Relaxed surfaces of CoNi3Si8 (P4/mmm)

Miller indices refer to the conventional cell with roughly a = 3.8 Å, c = 10.7 Å. A slab's termination, or an adsorbate's site, needn't be the most stable one. Unless it was free, the lattice is the bulk crystal's, which may come from another functional.

A (102) slab (4 Co, 12 Ni and 32 Si atoms), relaxed in r2SCAN:
48
Lattice="3.7843 0 0 0 13.0983 0 0 0 24.8681" pbc="T T F"
Si 1.892 3.272 7.086
Si 0 6.571 7.096
Si 0 13.036 7.132
Si 1.892 9.847 7.173
Ni 1.892 1.095 7.782
Ni 0 4.366 7.775
Ni 1.892 7.625 7.779
Co 0 10.903 7.825
Si 0 2.177 8.509
Si 1.892 5.46 8.524
Si 1.892 11.982 8.544
Si 0 8.731 8.568
Si 1.892 1.074 10.07
Si 0 4.366 10.084
Si 1.892 7.659 10.116
Si 0 10.872 10.08
Ni 0 2.171 10.862
Ni 1.892 5.433 10.858
Co 0 8.722 10.886
Ni 1.892 12.015 10.898
Si 1.892 3.275 11.669
Si 0 6.565 11.69
Si 1.892 9.784 11.659
Si 0 13.085 11.676
Si 0 2.178 13.192
Si 1.892 5.479 13.209
Si 0 8.698 13.179
Si 1.892 11.988 13.199
Ni 1.892 3.248 13.97
Co 0 6.541 13.982
Ni 1.892 9.831 14.01
Ni 0 13.092 14.007
Si 1.892 1.091 14.798
Si 0 4.391 14.788
Si 1.892 7.604 14.752
Si 0 10.897 14.784
Si 1.892 3.282 16.324
Si 0 6.532 16.3
Si 1.892 9.803 16.344
Si 0 13.086 16.359
Co 0 4.36 17.043
Ni 1.892 1.07 17.086
Ni 1.892 7.638 17.089
Ni 0 10.897 17.093
Si 0 2.228 17.736
Si 1.892 5.416 17.695
Si 0 8.693 17.772
Si 1.892 11.991 17.782

A (101) slab (3 Co, 9 Ni and 24 Si atoms), relaxed in r2SCAN with the first 14 atoms held:
36
Lattice="3.7843 0 0 0 11.3404 0 0 0 24.7364" pbc="T T F"
Si 1.892 2.507 10.577
Si 0 8.217 10.592
Ni 0 3.776 11.027
Si 1.892 5.045 11.476
Si 0 10.675 11.461
Ni 1.892 0.644 11.925
Si 0 1.876 12.361
Si 1.892 7.586 12.375
Co 0 8.815 12.81
Si 1.892 10.043 13.245
Si 0 4.413 13.259
Ni 1.892 5.645 13.696
Si 1.892 1.244 14.145
Si 0 6.955 14.159
Si 1.892 3.89 7.139
Ni 0 5.142 7.514
Si 1.892 6.446 7.9
Si 0 0.617 8.034
Ni 1.892 1.937 8.372
Si 0 3.192 8.738
Si 1.892 8.799 8.791
Co 0 10.056 9.253
Si 0 5.71 9.675
Si 1.892 11.299 9.653
Ni 1.892 6.898 10.211
Ni 0 2.529 14.518
Si 1.892 3.748 15.069
Si 0 9.443 15.052
Ni 1.892 10.756 15.506
Si 0 0.67 15.995
Si 1.892 6.281 15.967
Co 0 7.523 16.334
Si 1.892 8.749 16.682
Si 0 3.016 16.833
Ni 1.892 4.314 17.224
Si 0 5.627 17.564

A (100) slab (3 Co, 9 Ni and 24 Si atoms), relaxed in r2SCAN with the first 12 atoms held:
36
Lattice="3.7843 0 0 0 10.6903 0 0 0 23.4808" pbc="T T F"
Co 0 0 10.794
Si 1.892 1.303 10.794
Si 1.892 3.999 10.794
Ni 0 5.345 10.794
Si 1.892 6.691 10.794
Si 1.892 9.387 10.794
Si 0 1.303 12.686
Ni 1.892 2.692 12.686
Si 0 3.999 12.686
Si 0 6.691 12.686
Ni 1.892 7.998 12.686
Si 0 9.387 12.686
Co 0 0 7.039
Si 1.892 1.388 6.997
Si 1.892 3.911 6.953
Ni 0 5.345 7.014
Si 1.892 6.779 6.953
Si 1.892 9.302 6.997
Si 0 4.004 8.836
Si 0 6.687 8.836
Si 0 1.299 8.86
Si 0 9.391 8.86
Ni 1.892 2.689 8.975
Ni 1.892 8.001 8.975
Co 0 0 14.514
Ni 0 5.345 14.51
Si 1.892 1.306 14.618
Si 1.892 3.994 14.646
Si 1.892 6.696 14.646
Si 1.892 9.385 14.618
Si 0 1.238 16.49
Ni 1.892 2.676 16.474
Si 0 4.099 16.523
Si 0 6.591 16.523
Ni 1.892 8.014 16.474
Si 0 9.453 16.49

A (114) slab (6 Co, 18 Ni and 48 Si atoms), relaxed in r2SCAN:
72
Lattice="5.3518 0 0 0 15.1278 0 0 0 23.5215" pbc="T T F"
Ni 2.676 1.874 7.026
Si 1.246 3.771 6.979
Si 4.106 3.771 6.979
Ni 2.676 5.668 7.03
Si 1.242 7.572 7
Si 4.11 7.572 7
Ni 2.676 9.438 7.043
Si 1.25 11.341 7.036
Si 4.102 11.341 7.036
Co 2.676 13.214 7.043
Si 1.252 15.075 7.005
Si 4.1 15.075 7.005
Si 1.336 1.87 8.84
Si 4.016 1.87 8.84
Si 1.352 13.189 8.844
Si 4 13.189 8.844
Si 1.333 5.675 8.852
Si 4.019 5.675 8.852
Si 1.334 9.473 8.9
Si 4.017 9.473 8.9
Ni 0 3.767 9.005
Ni 0 7.545 9.003
Co 0 11.344 9.021
Ni 0 15.118 9.024
Ni 2.676 5.655 10.745
Ni 2.676 1.882 10.756
Si 1.343 3.784 10.842
Si 4.009 3.784 10.842
Co 2.676 9.441 10.777
Si 1.345 11.31 10.823
Si 4.007 11.31 10.823
Ni 2.676 13.24 10.795
Si 1.342 15.112 10.842
Si 4.01 15.112 10.842
Si 1.341 7.577 10.858
Si 4.011 7.577 10.858
Si 1.334 1.89 12.679
Si 4.018 1.89 12.679
Ni 0 3.762 12.726
Si 1.331 5.692 12.699
Si 4.021 5.692 12.699
Co 0 7.561 12.744
Si 1.335 9.425 12.664
Si 4.017 9.425 12.664
Si 1.333 13.218 12.679
Si 4.019 13.218 12.679
Ni 0 11.347 12.777
Ni 0 15.121 12.766
Ni 2.676 1.885 14.498
Co 2.676 5.658 14.5
Ni 2.676 9.458 14.518
Ni 2.676 13.236 14.517
Si 1.342 7.529 14.622
Si 4.01 7.529 14.622
Si 1.34 0.004 14.682
Si 4.012 0.004 14.682
Si 1.324 3.814 14.677
Si 4.028 3.814 14.677
Si 1.343 11.327 14.669
Si 4.009 11.327 14.669
Ni 0 0 16.495
Si 1.424 1.928 16.517
Si 3.928 1.928 16.517
Co 0 3.788 16.479
Si 1.426 5.661 16.485
Si 3.926 5.661 16.485
Ni 0 7.564 16.478
Si 1.434 9.431 16.522
Si 3.918 9.431 16.522
Ni 0 11.334 16.492
Si 1.43 13.231 16.542
Si 3.922 13.231 16.542

A (201) slab (6 Co, 18 Ni and 48 Si atoms), relaxed in r2SCAN with the first 26 atoms held:
72
Lattice="3.7843 0 0 0 21.7129 0 0 0 25.1992" pbc="T T F"
Si 1.892 8.584 10.736
Si 0 19.44 10.736
Co 0 9.867 10.964
Si 0 0.294 11.191
Si 1.892 11.151 11.191
Ni 1.892 1.662 11.433
Si 0 2.949 11.661
Si 1.892 13.805 11.661
Ni 0 15.13 11.895
Si 0 5.599 12.13
Si 1.892 16.456 12.13
Ni 1.892 6.886 12.358
Si 0 8.254 12.6
Si 1.892 19.11 12.6
Co 0 20.394 12.827
Si 0 10.821 13.054
Si 1.892 21.677 13.054
Ni 1.892 12.188 13.296
Si 1.892 2.619 13.524
Si 0 13.475 13.524
Ni 0 3.944 13.758
Si 1.892 5.27 13.993
Si 0 16.126 13.993
Ni 1.892 17.413 14.221
Si 1.892 7.924 14.463
Si 0 18.781 14.463
Si 1.892 9.35 7.166
Co 0 10.601 7.309
Si 1.892 11.946 7.488
Si 0 1.032 7.63
Ni 1.892 2.391 7.759
Si 0 3.741 7.906
Si 1.892 14.414 7.87
Ni 0 15.805 8.165
Si 0 6.208 8.33
Si 1.892 17.225 8.356
Ni 1.892 7.545 8.613
Si 0 8.918 8.834
Si 1.892 19.705 8.847
Co 0 21.038 9.116
Si 1.892 0.623 9.289
Si 0 11.514 9.328
Ni 1.892 12.854 9.653
Si 0 14.171 9.731
Si 1.892 3.318 9.775
Ni 0 4.617 10.106
Si 1.892 5.952 10.228
Si 0 16.797 10.196
Ni 1.892 18.064 10.562
Co 0 9.22 14.628
Si 0 21.336 14.936
Si 1.892 10.488 14.962
Ni 1.892 0.988 15.076
Si 0 2.253 15.401
Si 1.892 13.11 15.452
Ni 0 14.456 15.538
Si 0 4.932 15.924
Si 1.892 15.754 15.872
Ni 1.892 6.262 16.097
Si 0 7.65 16.337
Si 1.892 18.441 16.365
Co 0 19.732 16.546
Si 0 10.098 16.793
Si 1.892 21.063 16.797
Ni 1.892 11.506 17.027
Si 1.892 1.837 17.273
Si 0 12.877 17.31
Ni 0 3.191 17.421
Si 1.892 4.488 17.603
Si 0 15.33 17.734
Ni 1.892 16.67 17.891
Si 0 18.023 18.03
